Relaxed crystal structures

K3LuF6 (P21/c), relaxed in r2SCAN0:
{"group": "P2_1/c", "cell": {"a": 6.229, "b": 6.507, "c": 10.729, "beta": 124.29}, "sites": [["K", "2a", 0, 0, 0], ["K", "4e", 0.224, 0.0548, 0.7433], ["Lu", "2d", 0.5, 0, 0.5], ["F", "4e", 0.1754, 0.1774, 0.4513], ["F", "4e", 0.2549, 0.7353, 0.4249], ["F", "4e", 0.3944, 0.061, 0.2774]]}

Na3AlF6 (P21/c), relaxed in r2SCAN0:
{"group": "P2_1/n", "cell": {"a": 5.32, "b": 5.55, "c": 7.658, "beta": 90.34}, "sites": [["Al", "2a", 0, 0, 0], ["Na", "2d", 0, 0, 0.5], ["Na", "4e", 0.5177, 0.9419, 0.2464], ["F", "4e", 0.1096, 0.0481, 0.2198], ["F", "4e", 0.7256, 0.1746, 0.0484], ["F", "4e", 0.1642, 0.2689, 0.9331]]}

Li3AlF6 (Pna21), relaxed in r2SCAN0:
{"group": "Pna2_1", "cell": {"a": 9.366, "b": 8.126, "c": 4.819}, "sites": [["Li", "4a", 0.3749, 0.3554, 0.505], ["Li", "4a", 0.1041, 0.4522, 0.4945], ["Li", "4a", 0.3533, 0.5486, 0.0004], ["Al", "4a", 0.1286, 0.2402, -0.0016], ["F", "4a", 0.2255, 0.0666, 0.1381], ["F", "4a", 0.0244, 0.2427, 0.3098], ["F", "4a", 0.2369, 0.2345, 0.6937], ["F", "4a", 0.0279, 0.4027, 0.8503], ["F", "4a", 0.2458, 0.3826, 0.1721], ["F", "4a", 0.0131, 0.0898, 0.8302]]}

Li3ScF6 (P-3c1), relaxed in r2SCAN0:
{"group": "P-3c1", "cell": {"a": 8.68, "c": 9.333}, "sites": [["Sc", "2b", 0, 0, 0], ["Sc", "4d", "1/3", "2/3", 0.2398], ["Li", "6f", 0.3033, 0, 0.25], ["Li", "12g", 0.3421, -0.0154, 0.9655], ["F", "12g", 0.1092, 0.2289, 0.1091], ["F", "12g", 0.4298, 0.8904, 0.1204], ["F", "12g", 0.7696, 0.5552, 0.1394]]}

Li3AlF6 (P-3c1), relaxed in r2SCAN0:
{"group": "P-3c1", "cell": {"a": 8.283, "c": 9.314}, "sites": [["Al", "2b", 0, 0, 0], ["Al", "4d", "1/3", "2/3", 0.2234], ["Li", "6f", 0.2941, 0, 0.25], ["Li", "12g", 0.3349, -0.032, 0.9554], ["F", "12g", 0.1009, 0.2103, 0.1033], ["F", "12g", 0.4239, 0.8739, 0.1135], ["F", "12g", 0.7676, 0.5386, 0.1656]]}

Li3AlF6 (R3), relaxed in r2SCAN0:
{"group": "R3", "cell": {"a": 4.853, "c": 13.226}, "sites": [["Al", "3a", 0, 0, 0.165], ["Li", "3a", 0, 0, 0.3702], ["Li", "3a", 0, 0, 0.6532], ["Li", "3a", 0, 0, 0.8605], ["F", "9b", 0.2886, -0.0101, 0.2493], ["F", "9b", 0.656, 0.9627, 0.7594]]}

Li3AlF6 (P21/c), relaxed in r2SCAN0:
{"group": "P2_1/n", "cell": {"a": 4.846, "b": 5.002, "c": 7.338, "beta": 90.45}, "sites": [["Al", "2a", 0, 0, 0], ["Li", "2d", 0, 0, 0.5], ["Li", "4e", 0.5076, 0.9584, 0.2352], ["F", "4e", 0.1301, 0.0788, 0.2245], ["F", "4e", 0.6911, 0.1775, 0.0521], ["F", "4e", 0.1618, 0.2974, 0.9159]]}

Li3AlF6 (C2/m), relaxed in r2SCAN0:
{"group": "C2/m", "cell": {"a": 5.035, "b": 8.417, "c": 4.747, "beta": 112.24}, "sites": [["Al", "2b", 0, 0.5, 0], ["Li", "2c", 0, 0, 0.5], ["Li", "4h", 0, 0.6802, 0.5], ["F", "4i", 0.2923, 0, 0.2297], ["F", "8j", 0.2287, 0.3519, 0.2582]]}

Li3AlF6 (Pm-3n), relaxed in r2SCAN0:
{"group": "Pm-3n", "cell": {"a": 5.984}, "sites": [["Li", "6c", 0.25, 0, 0.5], ["Al", "2a", 0, 0, 0], ["F", "12f", 0.2979, 0, 0]]}
